Relaxed structures from a DFT study of the FeB-type TiSi(010) / 7.7 O atoms per nm² / FeB-type TiSi(010) junction

They can include metastable forms and reference structures, such as a clean host or a free molecule. Learned potentials proposed many of the starting structures, and made any amorphous part.

One of the parted halves (O2Si29Ti28), relaxed in r2SCAN with the first 24 atoms held:
59
Lattice="8.1992 0 0 2.1266 7.9186 0 0 0 39" pbc="T T F"
Si 6.375 0.028 6.5
Si 1.396 1.174 6.5
Ti 4.126 1.55 6.5
Ti 7.446 2.566 6.5
Si 3.339 3.987 6.5
Si 6.559 5.133 6.5
Ti 9.289 5.51 6.5
Ti 4.41 6.526 6.5
Ti 0 0 8.316
Si 2.729 0.376 8.316
Si 5.95 1.522 8.316
Ti 1.843 2.943 8.316
Ti 5.163 3.959 8.316
Si 7.892 4.336 8.316
Si 2.914 5.482 8.316
Ti 7.005 6.903 8.316
Si 6.375 0.028 10.131
Si 1.396 1.174 10.131
Ti 4.126 1.55 10.131
Ti 7.446 2.566 10.131
Si 3.339 3.987 10.131
Si 6.559 5.133 10.131
Ti 9.289 5.51 10.131
Ti 4.41 6.526 10.131
Si 2.727 0.394 11.947
Ti 1.836 2.947 11.937
Ti 5.177 3.955 11.942
Si 2.917 5.47 11.945
Ti 7 6.903 11.942
Ti 2.133 7.911 11.944
Si 5.937 1.51 11.954
Si 7.888 4.338 11.956
Si 3.366 3.988 13.749
Ti 4.421 6.551 13.719
Si 8.51 7.917 13.746
Si 1.391 1.175 13.76
Ti 4.102 1.521 13.806
Ti 7.413 2.557 13.769
Si 6.551 5.147 13.756
Ti 9.315 5.486 13.79
Ti 1.846 2.957 15.542
Ti 8.185 0.018 15.574
Si 5.96 1.375 15.59
Ti 5.218 3.895 15.579
Si 7.858 4.341 15.561
Si 3.101 5.507 15.586
Ti 7.019 6.906 15.568
Si 2.641 0.331 15.687
Ti 9.403 5.393 17.246
Ti 4.203 1.688 17.375
Ti 7.196 2.618 17.364
Si 3.367 4.088 17.428
Si 1.352 1.425 17.545
Si 6.838 5.208 17.577
Si 3.14 6.981 17.841
Si 5.603 7.207 17.926
Ti 8.402 7.8 18.029
O 5.912 1.671 18.486
O 9.896 6.704 18.75

One of the parted halves (O3Si27Ti28), relaxed in r2SCAN with the first 24 atoms held:
58
Lattice="8.1992 0 0 2.1266 7.9186 0 0 0 39" pbc="T T F"
Ti 2.503 0.482 27.35
Ti 5.823 1.498 27.35
Si 8.553 1.874 27.35
Si 3.574 3.02 27.35
Ti 7.666 4.441 27.35
Ti 2.787 5.457 27.35
Si 5.516 5.834 27.35
Si 8.737 6.98 27.35
Ti 8.106 0.105 29.166
Si 3.999 1.526 29.166
Si 7.219 2.672 29.166
Ti 1.75 3.048 29.166
Ti 5.07 4.064 29.166
Si 9.162 5.485 29.166
Si 4.183 6.631 29.166
Ti 6.913 7.008 29.166
Ti 2.503 0.482 30.981
Ti 5.823 1.498 30.981
Si 8.553 1.874 30.981
Si 3.574 3.02 30.981
Ti 7.666 4.441 30.981
Ti 2.787 5.457 30.981
Si 5.516 5.834 30.981
Si 8.737 6.98 30.981
O 9.309 5.199 18.959
O 3.984 1.732 19.102
Si 8.494 1.983 19.923
Si 5.399 5.927 19.937
Ti 7.961 4.584 20.02
Ti 2.605 0.601 20.123
Si 3.543 3.093 20.078
Ti 2.582 5.407 20.051
Ti 5.734 1.536 20.18
O 8.368 7.734 20.529
Ti 7.905 0.073 21.702
Si 7.265 2.727 21.833
Si 4.159 6.642 21.829
Ti 6.973 7.078 21.791
Ti 1.742 2.976 21.922
Ti 5.08 4.082 21.887
Si 3.98 1.582 21.989
Si 9.18 5.422 21.988
Ti 2.496 0.483 23.716
Ti 5.83 1.532 23.732
Si 8.506 1.827 23.687
Si 3.573 3.053 23.746
Ti 7.65 4.432 23.74
Ti 2.804 5.476 23.731
Si 5.516 5.862 23.687
Si 8.725 6.993 23.714
Ti 8.112 0.09 25.532
Si 3.996 1.529 25.537
Si 7.233 2.663 25.538
Ti 1.734 3.043 25.526
Ti 5.084 4.066 25.531
Si 9.161 5.491 25.535
Si 4.198 6.632 25.532
Ti 6.909 7.015 25.529

One of the parted halves (O3Si29Ti28), relaxed in r2SCAN with the first 24 atoms held:
60
Lattice="8.1992 0 0 2.1266 7.9186 0 0 0 39" pbc="T T F"
Si 6.375 0.028 6.5
Si 1.396 1.174 6.5
Ti 4.126 1.55 6.5
Ti 7.446 2.566 6.5
Si 3.339 3.987 6.5
Si 6.559 5.133 6.5
Ti 9.289 5.51 6.5
Ti 4.41 6.526 6.5
Ti 0 0 8.316
Si 2.729 0.376 8.316
Si 5.95 1.522 8.316
Ti 1.843 2.943 8.316
Ti 5.163 3.959 8.316
Si 7.892 4.336 8.316
Si 2.914 5.482 8.316
Ti 7.005 6.903 8.316
Si 6.375 0.028 10.131
Si 1.396 1.174 10.131
Ti 4.126 1.55 10.131
Ti 7.446 2.566 10.131
Si 3.339 3.987 10.131
Si 6.559 5.133 10.131
Ti 9.289 5.51 10.131
Ti 4.41 6.526 10.131
Ti 1.846 2.949 11.947
Si 7.886 4.333 11.95
Si 2.909 5.473 11.949
Ti 7.008 6.899 11.936
Ti 2.137 7.917 11.944
Si 2.74 0.385 11.956
Si 5.939 1.523 11.951
Ti 5.161 3.96 11.951
Si 6.376 0.022 13.737
Si 1.427 1.171 13.761
Ti 4.128 1.564 13.815
Ti 7.458 2.546 13.759
Si 3.331 4.017 13.778
Si 6.56 5.136 13.758
Ti 9.28 5.497 13.767
Ti 4.406 6.531 13.752
Ti 8.195 0.032 15.484
Ti 5.188 3.901 15.534
Si 6.031 1.436 15.622
Ti 1.91 2.884 15.586
Si 7.89 4.321 15.59
Si 2.926 5.511 15.632
Ti 7.068 6.906 15.552
Si 2.723 0.303 15.674
Ti 4.291 1.805 17.424
Si 6.48 5.151 17.412
Si 1.295 0.698 17.549
Si 3.551 4.3 17.497
Ti 7.467 2.717 17.591
Ti 9.245 5.161 17.652
Si 5.794 7.317 17.928
Ti 8.433 7.912 17.974
Si 2.048 2.745 18.311
O 6.018 1.793 18.505
O 8.893 3.567 18.849
O 9.217 6.542 18.83

One of the parted halves (O2Si27Ti28), relaxed in r2SCAN with the first 24 atoms held:
57
Lattice="8.1992 0 0 2.1266 7.9186 0 0 0 39" pbc="T T F"
Ti 2.503 0.482 27.35
Ti 5.823 1.498 27.35
Si 8.553 1.874 27.35
Si 3.574 3.02 27.35
Ti 7.666 4.441 27.35
Ti 2.787 5.457 27.35
Si 5.516 5.834 27.35
Si 8.737 6.98 27.35
Ti 8.106 0.105 29.166
Si 3.999 1.526 29.166
Si 7.219 2.672 29.166
Ti 1.75 3.048 29.166
Ti 5.07 4.064 29.166
Si 9.162 5.485 29.166
Si 4.183 6.631 29.166
Ti 6.913 7.008 29.166
Ti 2.503 0.482 30.981
Ti 5.823 1.498 30.981
Si 8.553 1.874 30.981
Si 3.574 3.02 30.981
Ti 7.666 4.441 30.981
Ti 2.787 5.457 30.981
Si 5.516 5.834 30.981
Si 8.737 6.98 30.981
O 9.338 5.142 18.995
Si 8.483 2.023 19.953
Si 3.574 2.895 19.975
Si 5.374 5.94 19.957
Ti 7.952 4.597 20.057
Ti 2.596 5.332 20.102
Ti 2.423 0.548 20.242
Ti 5.857 1.554 20.242
O 8.392 7.719 20.541
Ti 7.908 0.082 21.736
Ti 6.971 7.086 21.774
Si 3.98 1.578 21.908
Si 7.271 2.761 21.871
Ti 1.75 2.996 21.92
Ti 5.045 4.075 21.855
Si 4.123 6.616 21.861
Si 9.183 5.439 22.008
Ti 2.507 0.482 23.7
Ti 5.817 1.536 23.713
Si 8.515 1.833 23.698
Si 3.578 3.032 23.729
Ti 2.803 5.46 23.75
Si 5.521 5.853 23.686
Si 8.717 6.997 23.726
Ti 7.66 4.439 23.76
Ti 8.114 0.091 25.534
Si 3.996 1.529 25.533
Si 7.228 2.66 25.537
Ti 1.736 3.046 25.524
Ti 5.081 4.063 25.528
Si 9.161 5.492 25.544
Si 4.202 6.635 25.531
Ti 6.907 7.017 25.532

One of the parted halves (OSi30Ti27), relaxed in r2SCAN with the first 24 atoms held:
58
Lattice="8.1992 0 0 2.1266 7.9186 0 0 0 39" pbc="T T F"
Si 6.375 0.028 6.5
Si 1.396 1.174 6.5
Ti 4.126 1.55 6.5
Ti 7.446 2.566 6.5
Si 3.339 3.987 6.5
Si 6.559 5.133 6.5
Ti 9.289 5.51 6.5
Ti 4.41 6.526 6.5
Ti 0 0 8.316
Si 2.729 0.376 8.316
Si 5.95 1.522 8.316
Ti 1.843 2.943 8.316
Ti 5.163 3.959 8.316
Si 7.892 4.336 8.316
Si 2.914 5.482 8.316
Ti 7.005 6.903 8.316
Si 6.375 0.028 10.131
Si 1.396 1.174 10.131
Ti 4.126 1.55 10.131
Ti 7.446 2.566 10.131
Si 3.339 3.987 10.131
Si 6.559 5.133 10.131
Ti 9.289 5.51 10.131
Ti 4.41 6.526 10.131
Si 2.722 0.389 11.94
Si 5.937 1.518 11.95
Si 2.912 5.465 11.941
Ti 7.001 6.906 11.947
Ti 1.838 2.945 11.952
Ti 5.178 3.958 11.97
Si 7.892 4.35 11.951
Ti 2.132 7.91 11.953
Si 6.375 0.013 13.746
Ti 7.44 2.574 13.742
Ti 4.408 6.527 13.699
Si 1.395 1.151 13.774
Ti 4.09 1.525 13.788
Si 3.346 3.994 13.767
Si 6.581 5.168 13.792
Ti 9.324 5.481 13.783
Si 5.937 1.518 15.545
Si 2.65 0.202 15.641
Ti 1.877 2.897 15.603
Ti 5.204 3.962 15.592
Si 7.903 4.313 15.577
Si 3.104 5.528 15.617
Ti 7.181 6.899 15.714
Ti 10.232 7.86 15.671
O 8.785 7.265 16.902
Ti 4.1 1.596 17.212
Ti 7.438 2.515 17.236
Ti 9.297 5.522 17.255
Si 1.455 1.162 17.532
Si 3.284 4.04 17.457
Si 6.784 5.043 17.664
Si 3.269 6.677 18.014
Si 5.547 7.17 17.957
Si 5.293 3.46 18.471

One of the parted halves (O4Si26Ti29), relaxed in r2SCAN with the first 24 atoms held:
59
Lattice="8.1992 0 0 2.1266 7.9186 0 0 0 39" pbc="T T F"
Ti 2.503 0.482 27.35
Ti 5.823 1.498 27.35
Si 8.553 1.874 27.35
Si 3.574 3.02 27.35
Ti 7.666 4.441 27.35
Ti 2.787 5.457 27.35
Si 5.516 5.834 27.35
Si 8.737 6.98 27.35
Ti 8.106 0.105 29.166
Si 3.999 1.526 29.166
Si 7.219 2.672 29.166
Ti 1.75 3.048 29.166
Ti 5.07 4.064 29.166
Si 9.162 5.485 29.166
Si 4.183 6.631 29.166
Ti 6.913 7.008 29.166
Ti 2.503 0.482 30.981
Ti 5.823 1.498 30.981
Si 8.553 1.874 30.981
Si 3.574 3.02 30.981
Ti 7.666 4.441 30.981
Ti 2.787 5.457 30.981
Si 5.516 5.834 30.981
Si 8.737 6.98 30.981
O 9.279 5.318 18.991
O 3.319 6.883 18.954
Ti 9.562 7.248 19.495
O 7.651 7.579 19.736
Ti 2.074 0.254 20.043
Si 8.298 1.825 19.958
Si 3.543 2.8 19.973
Ti 8.017 4.457 20.09
Ti 2.858 5.349 20.053
Ti 5.71 1.445 20.237
O 6.357 5.249 20.427
Ti 6.912 6.842 21.535
Ti 5.219 4.131 21.722
Si 3.88 1.454 21.88
Si 7.261 2.637 21.915
Ti 1.699 3.013 21.876
Si 9.263 5.582 21.906
Si 4.186 6.574 21.929
Ti 8.145 0.132 22.039
Ti 2.472 0.475 23.744
Ti 5.803 1.502 23.693
Si 3.595 3.02 23.677
Ti 7.708 4.436 23.723
Si 5.568 5.834 23.68
Si 8.667 6.97 23.697
Si 8.558 1.898 23.763
Ti 2.8 5.446 23.76
Ti 8.111 0.093 25.532
Si 3.995 1.541 25.524
Si 7.209 2.671 25.536
Ti 1.749 3.062 25.536
Ti 5.077 4.063 25.521
Si 9.155 5.502 25.538
Si 4.204 6.619 25.534
Ti 6.905 7.018 25.539
